Relaxed point defects in TaON (P21/c)

Each is one defect in a periodic cell, named by the atoms that it adds and removes. Nearby atoms may have rearranged, and its site needn't be the most stable one. Unless it was free, the lattice is the bulk crystal's, which may come from another functional.

O in place of one N atom (N63O65Ta64, charge +1), relaxed in r2SCAN:
192
Lattice="-8.2086 0 -10.2244 9.9425 -10.0697 -0.002 -9.9425 -10.0697 0.002" pbc="T T T"
N -10.433 -13.818 -10.118
N -5.475 -13.81 -10.125
N -15.387 -8.785 -10.114
N -10.43 -8.782 -10.119
N -5.463 -8.781 -10.118
N -0.488 -8.779 -10.12
N -10.434 -3.744 -10.118
N -5.459 -3.744 -10.122
O -8.64 -15.986 -9.441
O -3.689 -15.981 -9.436
O -13.623 -10.943 -9.439
O -8.653 -10.949 -9.44
O -3.679 -10.948 -9.439
O 1.292 -10.937 -9.439
O -8.654 -5.91 -9.439
O -3.681 -5.911 -9.442
Ta -6.959 -14.851 -9.164
Ta -11.915 -14.877 -9.118
Ta -11.905 -9.851 -9.129
Ta -16.881 -9.844 -9.121
Ta -6.943 -9.844 -9.121
Ta -1.967 -9.841 -9.121
Ta -11.911 -4.808 -9.12
Ta -6.941 -4.807 -9.123
Ta -4.914 -17.428 -8.79
Ta -9.917 -12.359 -8.774
Ta -4.934 -12.356 -8.774
Ta 0.032 -12.359 -8.775
Ta -9.915 -7.325 -8.772
Ta -4.942 -7.325 -8.774
Ta 0.025 -7.326 -8.773
Ta -4.942 -2.289 -8.773
O -13.173 -13.459 -8.452
O -8.199 -13.458 -8.465
O -13.175 -8.414 -8.475
O -8.204 -8.429 -8.453
O -3.229 -8.428 -8.453
O -8.199 -3.387 -8.454
O -8.196 -18.488 -8.443
O -3.237 -13.47 -8.448
O -6.43 -16.344 -7.795
N -11.391 -11.298 -7.774
N -6.416 -11.313 -7.776
N -1.456 -11.301 -7.774
N -11.4 -6.263 -7.77
N -6.421 -6.263 -7.775
N -1.447 -6.264 -7.774
N -6.418 -1.212 -7.771
N -5.912 -18.875 -7.557
N -10.868 -13.875 -7.562
N -5.909 -13.93 -7.582
N -0.925 -13.874 -7.566
N -10.882 -8.84 -7.563
N -5.899 -8.848 -7.563
N -0.922 -8.841 -7.564
N -5.898 -3.802 -7.563
O -4.155 -16.742 -6.893
O -9.085 -11.717 -6.883
O -4.124 -11.724 -6.881
O 0.854 -11.703 -6.885
O -9.092 -6.677 -6.883
O -4.118 -6.678 -6.883
O 0.869 -6.666 -6.892
O -4.118 -1.638 -6.883
Ta -12.349 -12.813 -6.562
Ta -7.373 -12.814 -6.57
Ta -2.401 -12.812 -6.568
Ta -12.349 -7.771 -6.561
Ta -7.377 -7.78 -6.564
Ta -2.406 -7.779 -6.563
Ta -7.378 -2.743 -6.563
Ta -7.418 -17.889 -6.542
Ta -5.355 -15.305 -6.188
Ta -0.406 -15.33 -6.218
Ta -10.348 -10.296 -6.216
Ta -5.379 -10.298 -6.213
Ta -0.42 -10.303 -6.217
Ta 4.568 -10.292 -6.217
Ta -5.377 -5.261 -6.216
Ta -0.408 -5.257 -6.217
O -8.631 -14.225 -5.902
O -3.673 -14.225 -5.881
O -13.612 -9.183 -5.903
O -8.638 -9.193 -5.896
O -3.666 -9.198 -5.898
O 1.297 -9.192 -5.889
O -8.637 -4.155 -5.895
O -3.665 -4.157 -5.897
N -6.838 -16.394 -5.26
N -1.891 -16.391 -5.219
N -11.828 -11.356 -5.217
N -6.86 -11.366 -5.218
N -1.89 -11.36 -5.219
N 3.089 -11.356 -5.219
N -6.858 -6.324 -5.215
N -1.882 -6.323 -5.218
N -6.318 -13.817 -5.01
N -1.361 -13.814 -5.009
N -11.303 -8.777 -5.009
N -6.332 -8.783 -5.005
N -1.36 -8.783 -5.008
N 3.598 -8.786 -5.004
N -6.332 -3.746 -5.007
N -1.358 -3.746 -5.009
O -4.549 -15.971 -4.318
O 0.419 -15.98 -4.33
O -9.522 -10.945 -4.328
O -4.551 -10.945 -4.325
O 0.42 -10.949 -4.332
O 5.392 -10.942 -4.334
O -4.551 -5.911 -4.326
O 0.43 -5.916 -4.337
Ta -7.81 -14.877 -4.013
Ta -2.83 -14.875 -3.998
Ta 2.132 -9.852 -3.996
Ta -12.778 -9.842 -4.008
Ta -7.811 -9.844 -4.007
Ta -2.84 -9.841 -4.006
Ta -7.809 -4.809 -4.008
Ta -2.838 -4.81 -4.008
Ta -0.838 -17.395 -3.661
Ta -5.806 -12.359 -3.657
Ta -0.838 -12.361 -3.66
Ta 4.138 -12.363 -3.665
Ta -5.811 -7.326 -3.658
Ta -0.837 -7.327 -3.661
Ta 4.134 -7.327 -3.667
Ta -0.838 -2.291 -3.661
O -4.099 -18.495 -3.343
O -9.065 -13.465 -3.343
O -4.092 -13.462 -3.337
O 0.874 -13.464 -3.338
O -9.069 -8.427 -3.336
O -4.098 -8.426 -3.34
O 0.876 -8.431 -3.341
O -4.095 -3.391 -3.341
N -2.316 -16.334 -2.659
N -7.285 -11.299 -2.662
N -2.315 -11.299 -2.661
N 2.659 -11.3 -2.661
N -7.292 -6.262 -2.652
N -2.316 -6.264 -2.661
N 2.658 -6.266 -2.679
N -2.316 -1.226 -2.662
N -1.792 -18.909 -2.451
N -6.764 -13.878 -2.455
N 3.182 -13.877 -2.452
N -1.792 -8.84 -2.451
N 3.182 -8.841 -2.45
N -1.793 -3.806 -2.451
N -1.786 -13.877 -2.447
N -6.768 -8.842 -2.446
O -0.008 -16.74 -1.772
O -4.981 -11.715 -1.771
O -0.008 -11.71 -1.774
O 4.961 -11.709 -1.774
O -4.987 -6.676 -1.767
O -0.01 -6.675 -1.775
O 4.958 -6.68 -1.775
O -0.01 -1.64 -1.773
Ta -3.272 -17.85 -1.452
Ta -8.242 -12.815 -1.451
Ta -3.268 -12.816 -1.45
Ta 1.708 -12.801 -1.463
Ta -8.242 -7.776 -1.451
Ta -3.27 -7.778 -1.451
Ta 1.7 -7.778 -1.454
Ta -3.27 -2.742 -1.452
Ta -1.278 -15.336 -1.103
Ta 3.7 -15.331 -1.104
Ta -6.237 -10.302 -1.107
Ta -1.269 -10.294 -1.106
Ta 3.704 -10.292 -1.103
Ta 8.672 -10.295 -1.107
Ta -1.271 -5.261 -1.104
Ta 3.701 -5.262 -1.109
O -4.53 -14.229 -0.784
O 0.439 -14.219 -0.772
O -9.496 -9.187 -0.778
O -4.528 -9.197 -0.788
O 0.443 -9.194 -0.785
O 5.414 -9.193 -0.783
O -4.536 -4.156 -0.78
O 0.44 -4.157 -0.786
N -2.749 -16.393 -0.103
N 2.216 -16.399 -0.08
N -7.721 -11.356 -0.104
N -2.75 -11.358 -0.105
N 2.227 -11.358 -0.106
N 7.195 -11.356 -0.106
N -2.752 -6.323 -0.103
N 2.223 -6.322 -0.111

N in place of one O atom (N65O63Ta64, charge -1), relaxed in r2SCAN:
192
Lattice="-8.2086 0 -10.2244 9.9425 -10.0697 -0.002 -9.9425 -10.0697 0.002" pbc="T T T"
N -10.432 -13.81 -10.117
N -5.456 -13.809 -10.12
N -15.391 -8.771 -10.131
N -10.43 -8.778 -10.116
N -5.462 -8.78 -10.118
N -0.495 -8.792 -10.123
N -5.462 -3.754 -10.114
N -10.433 -3.749 -10.117
O 1.294 -10.977 -9.461
O -3.68 -15.979 -9.441
O -8.657 -15.941 -9.432
O -13.621 -10.943 -9.434
O -8.653 -10.94 -9.437
O -3.684 -10.945 -9.44
O -8.653 -5.913 -9.437
O -3.68 -5.913 -9.439
Ta -11.902 -14.888 -9.114
Ta -6.939 -14.875 -9.118
Ta -16.906 -9.794 -9.095
Ta -11.911 -9.841 -9.118
Ta -6.94 -9.841 -9.119
Ta -1.968 -9.839 -9.121
Ta -11.912 -4.807 -9.117
Ta -6.94 -4.806 -9.117
Ta -4.945 -17.397 -8.772
Ta -9.912 -12.359 -8.77
Ta -4.943 -12.359 -8.77
Ta 0.033 -12.356 -8.777
Ta 0.076 -7.35 -8.76
Ta -9.913 -7.324 -8.769
Ta -4.941 -7.324 -8.772
Ta -4.944 -2.286 -8.773
N -8.192 -18.498 -8.452
O -3.229 -13.46 -8.452
O -13.158 -8.418 -8.455
O -8.199 -8.425 -8.45
O -3.232 -8.425 -8.453
O -13.167 -13.467 -8.45
O -8.194 -13.446 -8.45
O -8.203 -3.401 -8.445
N -6.41 -16.321 -7.772
N -11.39 -11.294 -7.771
N -6.418 -11.292 -7.772
N -1.448 -11.299 -7.775
N -11.388 -6.26 -7.771
N -6.42 -6.262 -7.771
N -1.457 -6.256 -7.758
N -6.418 -1.227 -7.76
N -5.832 -18.91 -7.553
N -10.859 -13.868 -7.561
N -5.895 -13.868 -7.557
N -0.925 -13.877 -7.56
N -10.863 -8.839 -7.559
N -5.895 -8.838 -7.562
N -0.934 -8.845 -7.556
N -5.894 -3.806 -7.561
O -4.107 -16.739 -6.881
O -9.085 -11.704 -6.881
O -4.114 -11.708 -6.882
O 0.855 -11.71 -6.883
O -9.086 -6.675 -6.88
O -4.12 -6.676 -6.881
O 0.852 -6.657 -6.859
O -4.108 -1.643 -6.885
Ta -7.384 -17.878 -6.603
Ta -12.345 -12.813 -6.565
Ta -7.373 -12.81 -6.561
Ta -2.401 -12.812 -6.564
Ta -12.344 -7.776 -6.561
Ta -7.372 -7.776 -6.562
Ta -2.4 -7.77 -6.566
Ta -7.369 -2.736 -6.562
Ta -5.377 -15.334 -6.212
Ta -0.402 -15.327 -6.214
Ta -10.346 -10.294 -6.213
Ta -5.373 -10.293 -6.215
Ta -0.406 -10.296 -6.211
Ta 4.57 -10.296 -6.213
Ta -5.376 -5.258 -6.214
Ta -0.408 -5.26 -6.214
O -8.636 -14.218 -5.893
O -3.661 -14.223 -5.893
O -13.592 -9.197 -5.892
O -8.632 -9.19 -5.896
O -3.664 -9.19 -5.895
O 1.294 -9.195 -5.865
O -8.634 -4.156 -5.892
O -3.663 -4.159 -5.895
N -6.853 -16.391 -5.217
N -1.879 -16.391 -5.217
N -11.822 -11.358 -5.215
N -6.851 -11.353 -5.217
N -1.886 -11.358 -5.214
N 3.082 -11.361 -5.207
N -6.855 -6.322 -5.215
N -1.886 -6.323 -5.207
N -6.326 -13.81 -5.005
N -1.355 -13.814 -5.005
N -11.295 -8.778 -5.003
N -6.325 -8.778 -5.008
N -1.358 -8.777 -5.002
N 3.612 -8.789 -5.01
N -6.326 -3.745 -5.003
N -1.361 -3.744 -5.004
O -4.544 -15.982 -4.326
O 0.424 -15.977 -4.324
O 5.399 -10.95 -4.324
O -9.518 -10.942 -4.325
O -4.547 -10.943 -4.326
O 0.419 -10.95 -4.319
O -4.549 -5.909 -4.324
O 0.418 -5.905 -4.317
Ta -7.803 -14.882 -4.011
Ta -2.835 -14.877 -4.007
Ta -12.776 -9.842 -4.004
Ta -7.805 -9.841 -4.008
Ta -2.836 -9.839 -4.008
Ta 2.134 -9.841 -4.005
Ta -7.806 -4.805 -4.006
Ta -2.836 -4.808 -4.006
Ta -0.835 -17.394 -3.658
Ta -5.809 -12.358 -3.657
Ta -0.839 -12.36 -3.656
Ta 4.133 -12.358 -3.658
Ta -5.81 -7.325 -3.657
Ta -0.838 -7.322 -3.655
Ta 4.129 -7.326 -3.669
Ta -0.833 -2.292 -3.66
O -4.094 -18.497 -3.344
O -9.064 -13.462 -3.344
O -4.095 -13.461 -3.339
O 0.876 -13.46 -3.339
O -9.062 -8.42 -3.346
O -4.095 -8.425 -3.339
O 0.872 -8.425 -3.331
O -4.096 -3.393 -3.338
N -2.313 -16.332 -2.663
N -7.288 -11.297 -2.665
N -2.317 -11.295 -2.659
N 2.655 -11.297 -2.655
N -7.286 -6.261 -2.659
N -2.318 -6.262 -2.655
N 2.654 -6.265 -2.659
N -2.314 -1.23 -2.66
N -1.789 -18.909 -2.452
N -6.757 -13.879 -2.45
N -6.76 -8.841 -2.455
N 3.18 -8.84 -2.451
N -1.794 -13.874 -2.449
N 3.179 -13.875 -2.45
N -1.793 -8.84 -2.447
N -1.79 -3.807 -2.449
O -0.014 -16.748 -1.763
O -4.982 -11.713 -1.769
O -0.013 -11.709 -1.768
O 4.959 -11.711 -1.77
O -4.984 -6.676 -1.768
O -0.013 -6.677 -1.765
O 4.959 -6.676 -1.773
O -0.013 -1.655 -1.777
Ta -3.268 -17.845 -1.449
Ta -8.237 -12.815 -1.449
Ta -3.273 -12.813 -1.448
Ta 1.702 -12.811 -1.449
Ta -8.243 -7.783 -1.446
Ta -3.272 -7.779 -1.448
Ta 1.702 -7.777 -1.45
Ta -3.27 -2.744 -1.45
Ta -1.272 -15.329 -1.098
Ta 3.697 -15.331 -1.101
Ta -6.251 -10.297 -1.097
Ta -1.272 -10.295 -1.101
Ta 3.7 -10.294 -1.102
Ta 8.675 -10.3 -1.104
Ta -1.272 -5.26 -1.1
Ta 3.702 -5.261 -1.103
O -4.527 -14.231 -0.783
O 0.443 -14.22 -0.788
O -9.487 -9.217 -0.818
O -4.527 -9.194 -0.783
O 0.44 -9.191 -0.781
O 5.408 -9.189 -0.785
O -4.531 -4.157 -0.781
O 0.44 -4.16 -0.78
N -2.742 -16.395 -0.108
N 2.214 -16.384 -0.106
N -7.705 -11.376 -0.115
N -2.75 -11.355 -0.104
N 2.219 -11.354 -0.102
N 7.183 -11.363 -0.107
N -2.752 -6.323 -0.101
N 2.221 -6.324 -0.104
